Relaxed point defects in SnMg25Se27 (I4mm)

Each is one defect in a periodic cell, named by the atoms that it adds and removes. Nearby atoms may have rearranged, and its site needn't be the most stable one. Unless it was free, the lattice is the bulk crystal's, which may come from another functional.

One interstitial Ag atom (AgMg25Se27Sn, net moment 0.7 μB), relaxed in r2SCAN+rVV10 with the lattice free:
54
Lattice="5.8155 5.8155 -8.2105 5.8155 5.8155 8.2105 5.8155 -5.8155 8.2105" pbc="T T T"
Se 5.801 5.799 -5.487
Mg 7.76 7.758 -5.456
Se 3.81 3.808 -2.765
Se 7.792 3.808 -2.765
Mg 9.653 5.799 -2.774
Se 7.792 7.79 -2.765
Ag 5.801 5.799 -2.733
Mg 3.91 3.908 -0.06
Mg 7.692 3.908 -0.06
Mg 7.692 7.69 -0.06
Se 5.801 1.926 -0.03
Se 1.962 1.96 -0.021
Se 9.64 1.96 -0.021
Se 5.801 5.799 0.037
Se 9.674 5.799 -0.03
Se 9.64 9.638 -0.021
Sn 11.616 11.615 0.018
Se 3.86 -0.016 2.696
Se 7.742 -0.016 2.696
Mg 5.801 1.923 2.712
Se 3.866 3.864 2.687
Se 7.736 3.864 2.687
Se 11.616 3.858 2.696
Mg 5.801 5.799 2.668
Mg 9.677 5.799 2.712
Se 7.736 7.734 2.687
Se 11.616 7.74 2.696
Mg 9.657 1.943 2.755
Mg 9.657 9.655 2.755
Mg 13.576 9.655 2.755
Se 5.801 -1.953 5.444
Mg 7.765 -0.016 5.436
Se 5.801 1.92 5.444
Se 9.625 1.975 5.445
Mg 3.849 3.847 5.413
Mg 7.753 3.847 5.413
Mg 11.616 3.835 5.436
Se 5.801 5.799 5.395
Se 9.68 5.799 5.444
Se 13.553 5.799 5.444
Mg 7.753 7.751 5.413
Mg 11.616 7.763 5.436
Mg 5.801 -1.922 8.17
Se 7.743 -0.016 8.18
Mg 5.801 1.889 8.17
Mg 9.726 1.874 8.15
Se 7.777 3.823 8.19
Se 11.616 3.857 8.18
Mg 9.711 5.799 8.17
Mg 13.522 5.799 8.17
Mg 7.741 -0.016 10.922
Se 9.681 1.919 10.898
Mg 11.616 3.859 10.922
Mg 9.664 1.936 13.623
